Relaxed structures: Fd-3m Mg2GeO4(111) on Pnna BiNbO4(010)

2 cells of Mg2GeO4(111) on 2 of BiNbO4(010), with [1-10] along [100]; the film is strained by −1.1% and −2.3% in the plane and +1.0% along its normal. The learned potential PET-MAD placed the film on the substrate, for up to three pairs of terminations. DFT then relaxed up to 6 Å on each side of the interface, with the rest of the substrate held and the rest of the film rigid, and the same atoms of each slab alone.

The interface (16 Bi, 16 Ge, 32 Mg, 16 Nb and 128 O atoms), relaxed in r2SCAN+rVV10:
208
Lattice="0 5.6805 0 -9.9596 0 0 0 0 56" pbc="T T F"
Bi -6.38 4.158 7.044
Bi -1.4 4.158 7.044
O -5.592 2.336 7.62
O -0.612 2.336 7.62
O -9.667 5.044 7.763
O -4.688 5.044 7.763
O -7.495 0.698 8.822
O -2.515 0.698 8.822
O -7.373 3.715 8.839
O -2.394 3.715 8.839
Nb -6.252 1.892 9.388
Nb -1.273 1.892 9.388
Nb -8.845 4.854 9.503
Nb -3.865 4.854 9.503
O -9.892 3.488 10.143
O -4.912 3.488 10.143
O -4.995 0.695 10.172
O -0.015 0.695 10.172
O -7.07 2.359 11.159
O -2.091 2.359 11.159
O -7.924 5.189 11.259
O -2.944 5.189 11.259
Bi -8.591 1.42 12.353
Bi -3.611 1.42 12.353
Bi -6.349 4.26 12.353
Bi -1.369 4.26 12.353
O -7.052 0.469 13.507
O -2.073 0.469 13.507
O -7.887 3.31 13.507
O -2.907 3.31 13.507
O -9.935 2.041 14.601
O -4.955 2.041 14.601
O -5.005 4.881 14.601
O -0.025 4.881 14.601
Nb -6.225 0.859 15.271
Nb -1.245 0.859 15.271
Nb -8.715 3.699 15.271
Nb -3.735 3.699 15.271
O -7.495 2.041 15.941
O -2.515 2.041 15.941
O -7.445 4.881 15.941
O -2.465 4.881 15.941
O -5.397 0.469 17.035
O -0.417 0.469 17.035
O -9.542 3.31 17.035
O -4.563 3.31 17.035
Bi -8.839 1.42 18.189
Bi -3.859 1.42 18.189
Bi -6.101 4.26 18.189
Bi -1.121 4.26 18.189
O -5.397 2.371 19.343
O -0.417 2.371 19.343
O -9.542 5.211 19.343
O -4.563 5.211 19.343
O -7.495 0.799 20.437
O -2.515 0.799 20.437
O -7.445 3.639 20.437
O -2.465 3.639 20.437
Nb -6.225 1.981 21.107
Nb -1.245 1.981 21.107
Nb -8.715 4.821 21.107
Nb -3.735 4.821 21.107
O -9.935 0.799 21.777
O -4.955 0.799 21.777
O -5.005 3.639 21.777
O -0.025 3.639 21.777
O -7.052 2.371 22.871
O -2.073 2.371 22.871
O -7.887 5.211 22.871
O -2.907 5.211 22.871
Bi -8.591 1.42 24.025
Bi -3.611 1.42 24.025
Bi -6.349 4.26 24.025
Bi -1.369 4.26 24.025
O -1.979 0.512 25.115
O -7.021 0.504 25.173
O -7.926 3.362 25.185
O -2.986 3.366 25.151
O -9.681 1.782 26.338
O -0.224 4.616 26.302
O -4.806 1.805 26.418
O -5.251 4.628 26.37
Nb -1.061 0.669 26.897
Nb -3.796 3.612 26.935
Nb -6.263 0.766 26.994
Nb -8.695 3.625 27.04
O -2.312 2.045 27.421
O -2.73 5.037 27.526
O -7.355 2.162 27.601
O -7.729 5.06 27.642
O -5.516 0.348 28.749
O -9.603 3.22 28.721
O -0.636 0.33 28.812
O -4.173 3.125 28.802
Bi -3.411 1.03 29.073
Bi -8.786 1.4 29.719
Mg -0.74 4.309 30.004
Mg -6.327 5.384 30.407
Mg -3.771 3.64 30.593
O -2.297 0.882 31.329
O -9.669 2.489 31.345
O -7.164 3.819 31.253
O -9.572 5.233 31.298
O -4.677 2.198 31.443
O -2.083 3.788 31.395
O -4.678 5.12 31.414
O -7.215 0.982 31.517
Ge -8.721 3.856 32.023
Ge -3.833 0.851 32.145
Mg -0.6 0.946 32.417
Mg -5.621 3.61 32.541
Ge -7.204 0.901 33.247
Ge -2.158 3.751 33.164
O -3.846 3.727 33.74
O -8.883 0.911 33.788
O -1.346 2.307 33.766
O -8.802 3.764 33.783
O -6.334 5.128 33.789
O -1.337 5.194 33.762
O -3.846 0.873 33.889
O -6.345 2.321 33.86
Mg -2.165 0.901 35.006
Mg -9.667 2.323 34.98
Mg -4.67 2.325 35.016
Mg -7.16 3.748 35.026
Mg -4.683 5.136 35.003
Mg -9.667 5.176 34.986
O -5.516 0.898 36.205
O -0.526 0.9 36.208
O -8.005 2.34 36.206
O -3.013 2.313 36.202
O -5.505 3.74 36.208
O -0.536 3.738 36.205
O -7.993 5.153 36.202
O -3.025 5.18 36.206
Ge -7.17 0.907 36.821
Ge -2.191 3.747 36.821
Mg -3.849 0.903 37.404
Mg -8.829 3.744 37.404
Ge -0.528 0.9 37.987
Ge -5.508 3.741 37.987
O -7.172 0.908 38.601
O -2.182 0.91 38.605
O -9.663 2.334 38.606
O -4.673 2.307 38.602
O -2.192 3.748 38.601
O -7.162 3.751 38.605
O -9.653 5.147 38.602
O -4.683 5.174 38.606
Mg -5.509 0.904 39.801
Mg -7.998 2.324 39.801
Mg -3.02 2.324 39.801
Mg -0.529 3.744 39.801
Mg -7.999 5.164 39.801
Mg -3.018 5.164 39.801
O -8.836 0.898 40.998
O -3.845 0.9 41.001
O -6.333 2.313 40.995
O -1.365 2.34 40.999
O -8.825 3.74 41.001
O -3.856 3.738 40.998
O -6.345 5.18 40.999
O -1.353 5.153 40.995
Ge -0.531 0.907 41.614
Ge -5.511 3.747 41.614
Mg -7.169 0.903 42.197
Mg -2.189 3.744 42.197
Ge -3.848 0.9 42.78
Ge -8.827 3.741 42.78
O -5.502 0.91 43.398
O -0.532 0.908 43.394
O -7.993 2.307 43.395
O -3.023 2.334 43.399
O -5.512 3.748 43.394
O -0.522 3.751 43.398
O -3.013 5.147 43.395
O -8.003 5.174 43.399
Mg -8.836 0.929 44.597
Mg -6.35 2.298 44.584
Mg -3.844 3.725 44.609
Mg -6.345 5.127 44.615
Mg -1.374 5.221 44.601
Mg -1.344 2.348 44.661
O -4.71 2.299 45.74
O -9.719 5.275 45.72
O -2.21 0.95 45.802
O -9.634 2.334 45.785
O -7.142 3.683 45.766
O -4.727 5.033 45.834
O -7.146 0.8 45.911
O -2.169 3.84 45.86
Ge -3.887 0.841 46.251
Ge -8.845 3.837 46.257
Mg -5.57 3.488 47.068
Mg -0.178 0.948 47.301
Ge -1.952 4 47.635
Ge -7.103 0.71 47.716
O -8.853 4.28 47.907
O -4.012 0.816 47.996
O -1.046 2.619 48.203
O -6.259 2.163 48.33
O -6.34 4.92 48.425
O -1.509 5.528 48.354
O -8.595 1.236 48.464
O -3.516 3.53 48.452
Mg -2.483 1.569 48.714
Mg -7.893 3.032 48.873
Mg -4.54 5.024 48.966

The strained slab of Fd-3m Mg2GeO4(111) alone (16 Ge, 32 Mg and 64 O atoms), relaxed in r2SCAN+rVV10:
112
Lattice="0 5.6805 0 -9.9596 0 0 0 0 32" pbc="T T F"
Mg -3.779 3.48 6.797
Mg -6.295 0.248 7.136
Mg -0.94 4.63 7.191
O -2.019 0.633 7.429
O -4.658 1.959 7.386
O -9.728 2.957 7.391
O -7.008 4.166 7.434
O -4.556 5.083 7.358
O -9.317 5.522 7.638
O -2.289 3.501 7.839
O -7.193 1.587 8.047
Ge -3.598 0.719 8.152
Ge -8.583 3.999 8.184
Mg -0.275 1.372 8.445
Mg -5.748 3.289 8.654
Ge -2.249 3.647 9.595
Ge -7.237 0.999 9.673
O -3.786 0.853 9.911
O -1.315 2.236 10.035
O -3.962 3.679 9.99
O -8.726 3.771 9.976
O -1.369 5.08 10.026
O -6.342 5.188 9.992
O -8.921 0.955 10.109
O -6.294 2.352 10.282
Mg -2.138 0.85 11.205
Mg -9.668 5.165 11.187
Mg -4.697 5.156 11.178
Mg -9.661 2.345 11.262
Mg -4.653 2.33 11.299
Mg -7.142 3.797 11.277
O -3.001 2.323 12.447
O -7.98 5.163 12.447
O -5.503 0.908 12.451
O -0.513 0.91 12.454
O -7.992 2.35 12.452
O -5.493 3.75 12.454
O -0.523 3.748 12.451
O -3.012 5.19 12.452
Ge -7.158 0.917 13.067
Ge -2.178 3.757 13.067
Mg -3.836 0.913 13.65
Mg -8.816 3.753 13.65
Ge -0.515 0.91 14.233
Ge -5.495 3.751 14.233
O -7.159 0.917 14.846
O -4.661 2.317 14.848
O -2.179 3.758 14.846
O -9.64 5.157 14.848
O -2.169 0.92 14.85
O -9.65 2.344 14.852
O -7.149 3.761 14.85
O -4.67 5.184 14.852
Mg -5.496 0.913 16.047
Mg -7.986 2.334 16.047
Mg -3.007 2.334 16.046
Mg -0.516 3.754 16.047
Mg -7.987 5.174 16.046
Mg -3.006 5.174 16.047
O -8.823 0.908 17.244
O -3.833 0.91 17.247
O -6.32 2.323 17.24
O -1.352 2.35 17.245
O -8.813 3.75 17.247
O -3.843 3.748 17.244
O -6.332 5.19 17.245
O -1.341 5.163 17.24
Ge -0.518 0.917 17.86
Ge -5.498 3.757 17.86
Mg -7.156 0.913 18.443
Mg -2.176 3.753 18.443
Ge -3.835 0.91 19.026
Ge -8.815 3.751 19.026
O -5.489 0.92 19.643
O -0.519 0.917 19.639
O -7.981 2.317 19.641
O -3.01 2.344 19.645
O -5.499 3.758 19.639
O -0.509 3.761 19.643
O -7.99 5.184 19.645
O -3.001 5.157 19.641
Mg -8.823 0.939 20.843
Mg -6.337 2.308 20.83
Mg -1.362 5.231 20.847
Mg -1.331 2.358 20.906
Mg -3.832 3.735 20.855
Mg -6.333 5.136 20.861
O -2.197 0.96 22.048
O -9.621 2.344 22.03
O -4.697 2.309 21.986
O -7.13 3.693 22.012
O -9.706 5.285 21.965
O -2.156 3.85 22.105
O -4.714 5.043 22.08
O -7.134 0.809 22.156
Ge -3.874 0.851 22.497
Ge -8.832 3.847 22.503
Mg -5.557 3.498 23.313
Mg -0.165 0.958 23.547
Ge -1.939 4.01 23.881
Ge -7.09 0.72 23.962
O -3.999 0.826 24.242
O -8.841 4.29 24.153
O -1.034 2.629 24.448
O -6.246 2.173 24.575
O -1.497 5.538 24.599
O -8.582 1.246 24.709
O -3.503 3.54 24.697
O -6.328 4.929 24.671
Mg -2.47 1.579 24.96
Mg -7.88 3.041 25.118
Mg -4.527 5.034 25.212

The interface (16 Bi, 16 Ge, 32 Mg, 16 Nb and 128 O atoms), relaxed in r2SCAN+rVV10:
208
Lattice="0 5.6805 0 -9.9596 0 0 0 0 57.6" pbc="T T F"
Bi -6.38 4.158 6.998
Bi -1.4 4.158 6.998
O -5.592 2.336 7.573
O -0.612 2.336 7.573
O -9.667 5.044 7.717
O -4.688 5.044 7.717
O -7.495 0.698 8.776
O -2.515 0.698 8.776
O -7.373 3.715 8.793
O -2.394 3.715 8.793
Nb -6.252 1.892 9.342
Nb -1.273 1.892 9.342
Nb -8.845 4.854 9.457
Nb -3.865 4.854 9.457
O -4.995 0.695 10.125
O -0.015 0.695 10.125
O -9.892 3.488 10.097
O -4.912 3.488 10.097
O -7.07 2.359 11.112
O -2.091 2.359 11.112
O -7.924 5.189 11.213
O -2.944 5.189 11.213
Bi -8.591 1.42 12.306
Bi -3.611 1.42 12.306
Bi -6.349 4.26 12.306
Bi -1.369 4.26 12.306
O -7.052 0.469 13.46
O -2.073 0.469 13.46
O -7.887 3.31 13.46
O -2.907 3.31 13.46
O -9.935 2.041 14.555
O -4.955 2.041 14.555
O -5.005 4.881 14.555
O -0.025 4.881 14.555
Nb -6.225 0.859 15.225
Nb -1.245 0.859 15.225
Nb -8.715 3.699 15.225
Nb -3.735 3.699 15.225
O -7.495 2.041 15.895
O -2.515 2.041 15.895
O -7.445 4.881 15.895
O -2.465 4.881 15.895
O -5.397 0.469 16.989
O -0.417 0.469 16.989
O -9.542 3.31 16.989
O -4.563 3.31 16.989
Bi -8.839 1.42 18.143
Bi -3.859 1.42 18.143
Bi -6.101 4.26 18.143
Bi -1.121 4.26 18.143
O -5.397 2.371 19.297
O -0.417 2.371 19.297
O -9.542 5.211 19.297
O -4.563 5.211 19.297
O -7.495 0.799 20.391
O -2.515 0.799 20.391
O -7.445 3.639 20.391
O -2.465 3.639 20.391
Nb -6.225 1.981 21.061
Nb -1.245 1.981 21.061
Nb -8.715 4.821 21.061
Nb -3.735 4.821 21.061
O -9.935 0.799 21.731
O -4.955 0.799 21.731
O -5.005 3.639 21.731
O -0.025 3.639 21.731
O -7.052 2.371 22.825
O -2.073 2.371 22.825
O -7.887 5.211 22.825
O -2.907 5.211 22.825
Bi -8.591 1.42 23.979
Bi -3.611 1.42 23.979
Bi -6.349 4.26 23.979
Bi -1.369 4.26 23.979
O -6.997 0.488 25.066
O -2.021 0.48 25.092
O -7.908 3.343 25.183
O -2.917 3.336 25.154
O -4.809 1.857 26.231
O -5.2 4.631 26.249
O -9.797 1.839 26.288
O -0.264 4.602 26.346
Nb -6.054 0.654 26.822
Nb -1.155 0.691 26.9
Nb -8.744 3.6 27.001
Nb -3.714 3.629 27.002
O -7.368 1.995 27.441
O -2.393 2.053 27.464
O -7.724 5.072 27.541
O -2.761 5.105 27.598
O -5.426 0.411 28.645
O -0.424 0.439 28.684
O -4.377 3.083 28.679
O -9.218 3.052 28.799
Bi -8.418 1.067 29.087
Bi -3.595 1.18 29.235
O -4.595 1.82 31.404
O -2.921 4.799 31.524
O -7.981 1.857 31.56
Mg -3.821 3.32 32.303
Mg -6.224 1.85 32.403
Mg -3.796 0.494 32.539
Mg -8.712 0.508 32.638
Mg -8.721 3.218 32.596
Mg -1.412 4.72 32.577
O -9.61 4.697 33.594
O -7.072 0.406 33.708
O -2.125 3.241 33.691
O -7.083 3.302 33.697
O -4.64 4.681 33.672
O -2.112 0.456 33.768
O -9.633 1.865 33.761
O -4.64 1.857 33.882
Ge -1.32 1.867 34.411
Ge -6.234 4.687 34.371
Mg -7.856 1.858 34.92
Mg -3.01 4.664 34.894
Ge -9.597 4.691 35.479
Ge -4.611 1.844 35.597
O -8.752 0.434 36.091
O -8.751 3.269 36.096
O -6.262 4.687 36.148
O -1.289 4.682 36.087
O -3.763 0.4 36.18
O -6.291 1.848 36.192
O -1.284 1.854 36.18
O -3.761 3.286 36.183
Mg -7.099 0.427 37.351
Mg -2.118 0.427 37.352
Mg -9.588 1.848 37.352
Mg -7.098 3.268 37.352
Mg -2.119 3.267 37.351
Mg -4.608 4.688 37.352
O -5.444 0.411 38.549
O -0.453 0.438 38.545
O -2.955 1.853 38.548
O -5.433 3.279 38.545
O -0.464 3.251 38.549
O -7.935 4.694 38.548
O -7.925 1.852 38.552
O -2.945 4.692 38.552
Ge -4.61 1.844 39.165
Ge -9.59 4.685 39.165
Mg -1.289 1.848 39.748
Mg -6.268 4.688 39.748
Ge -7.927 1.851 40.331
Ge -2.947 4.691 40.331
O -7.103 0.417 40.95
O -2.113 0.444 40.946
O -9.581 1.841 40.948
O -4.611 1.844 40.944
O -7.093 3.284 40.946
O -2.123 3.258 40.95
O -9.591 4.684 40.944
O -4.601 4.681 40.948
Mg -5.438 0.427 42.144
Mg -0.459 0.427 42.144
Mg -2.948 1.848 42.144
Mg -5.439 3.267 42.144
Mg -0.458 3.268 42.144
Mg -7.928 4.688 42.144
O -8.764 0.411 43.342
O -3.773 0.438 43.338
O -6.275 1.853 43.341
O -1.285 1.852 43.344
O -8.752 3.279 43.338
O -3.784 3.251 43.342
O -6.265 4.692 43.344
O -1.295 4.694 43.341
Ge -7.93 1.844 43.958
Ge -2.95 4.685 43.958
Mg -4.609 1.848 44.541
Mg -9.588 4.688 44.541
Ge -1.287 1.851 45.124
Ge -6.267 4.691 45.124
O -5.406 0.419 45.745
O -0.412 0.447 45.693
O -7.913 1.829 45.748
O -5.465 3.245 45.72
O -0.462 3.265 45.747
O -2.928 4.683 45.727
O -2.932 1.904 45.751
O -7.918 4.656 45.75
Mg -1.244 4.748 46.818
Mg -3.69 0.457 46.945
Mg -3.89 3.345 46.861
Mg -8.752 0.396 47.017
Mg -6.255 1.848 46.995
Mg -8.76 3.188 46.966
O -2.06 0.282 48.048
O -4.504 1.883 48.012
O -9.629 4.572 47.985
O -4.469 4.741 48.136
O -7.149 0.478 48.175
O -9.59 1.752 48.321
O -6.955 3.349 48.391
Ge -6.094 4.862 48.87
Ge -1.238 1.32 49.228
O -1.605 3.193 49.467
Mg -7.924 1.938 49.556
Ge -0.03 4.19 49.679
Ge -4.47 1.731 49.806
Mg -3.205 4.619 49.784
O -5.697 0.441 50.211
O -0.484 0.096 50.342
O -2.956 0.935 50.264
O -4.662 3.352 50.374
O -8.844 3.324 50.574

The strained slab of Fd-3m Mg2GeO4(111) alone (16 Ge, 32 Mg and 64 O atoms), relaxed in r2SCAN+rVV10:
112
Lattice="0 5.6805 0 -9.9596 0 0 0 0 33.6" pbc="T T F"
O -4.649 1.813 7.186
O -2.815 4.656 7.324
O -8.065 1.812 7.367
Mg -3.799 0.413 8.133
Mg -3.801 3.217 8.128
Mg -6.257 1.812 8.162
Mg -8.73 0.485 8.492
Mg -8.73 3.14 8.491
Mg -1.424 4.653 8.512
O -9.605 4.652 9.419
O -4.639 4.653 9.428
O -7.082 0.364 9.517
O -7.082 3.26 9.518
O -2.14 0.427 9.576
O -9.651 1.813 9.631
O -2.14 3.197 9.574
O -4.641 1.811 9.692
Ge -6.217 4.652 10.166
Ge -1.347 1.813 10.261
Mg -3.059 4.652 10.707
Mg -7.827 1.812 10.753
Ge -9.591 4.652 11.316
Ge -4.609 1.812 11.4
O -8.746 0.394 11.914
O -8.747 3.23 11.916
O -6.256 4.651 11.948
O -1.286 4.651 11.898
O -3.763 0.369 12.007
O -6.286 1.811 12.022
O -1.283 1.811 12.023
O -3.762 3.255 12.004
Mg -7.096 0.391 13.173
Mg -2.115 0.391 13.173
Mg -9.585 1.811 13.173
Mg -7.095 3.231 13.173
Mg -2.116 3.231 13.173
Mg -4.605 4.651 13.173
O -5.441 0.374 14.371
O -0.45 0.402 14.367
O -7.922 1.815 14.373
O -2.953 1.817 14.37
O -5.43 3.242 14.367
O -0.462 3.215 14.371
O -7.932 4.657 14.37
O -2.942 4.655 14.373
Ge -4.607 1.808 14.987
Ge -9.587 4.648 14.987
Mg -1.286 1.812 15.57
Mg -6.266 4.652 15.57
Ge -7.924 1.814 16.153
Ge -2.944 4.655 16.153
O -7.1 0.381 16.772
O -2.11 0.408 16.767
O -9.578 1.804 16.77
O -4.608 1.807 16.766
O -7.09 3.248 16.767
O -2.12 3.221 16.772
O -9.588 4.647 16.766
O -4.599 4.644 16.77
Mg -5.435 0.391 17.966
Mg -0.456 0.391 17.966
Mg -2.945 1.811 17.966
Mg -5.436 3.231 17.966
Mg -0.455 3.231 17.966
Mg -7.925 4.651 17.966
O -8.761 0.374 19.164
O -3.77 0.402 19.16
O -6.272 1.817 19.163
O -1.282 1.815 19.166
O -8.75 3.242 19.16
O -3.781 3.215 19.164
O -6.262 4.655 19.166
O -1.293 4.657 19.163
Ge -7.927 1.808 19.779
Ge -2.947 4.648 19.779
Mg -4.606 1.812 20.362
Mg -9.585 4.652 20.362
Ge -1.284 1.814 20.946
Ge -6.264 4.655 20.946
O -0.409 0.41 21.515
O -5.462 3.209 21.542
O -2.925 4.646 21.549
O -5.403 0.382 21.567
O -7.911 1.792 21.57
O -2.929 1.868 21.573
O -0.459 3.229 21.569
O -7.915 4.62 21.572
Mg -1.242 4.711 22.64
Mg -3.887 3.308 22.683
Mg -8.749 0.359 22.839
Mg -3.687 0.421 22.767
Mg -6.252 1.812 22.817
Mg -8.757 3.151 22.788
O -4.501 1.847 23.834
O -9.626 4.536 23.807
O -2.057 0.246 23.869
O -7.146 0.442 23.997
O -4.466 4.705 23.958
O -9.588 1.716 24.143
O -6.953 3.313 24.213
Ge -6.091 4.826 24.692
Ge -1.235 1.284 25.05
O -1.602 3.156 25.288
Mg -7.921 1.901 25.377
Ge -0.027 4.153 25.501
Ge -4.467 1.694 25.627
Mg -3.203 4.582 25.606
O -5.694 0.404 26.033
O -2.953 0.899 26.086
O -0.481 0.059 26.164
O -4.659 3.315 26.196
O -8.841 3.287 26.395
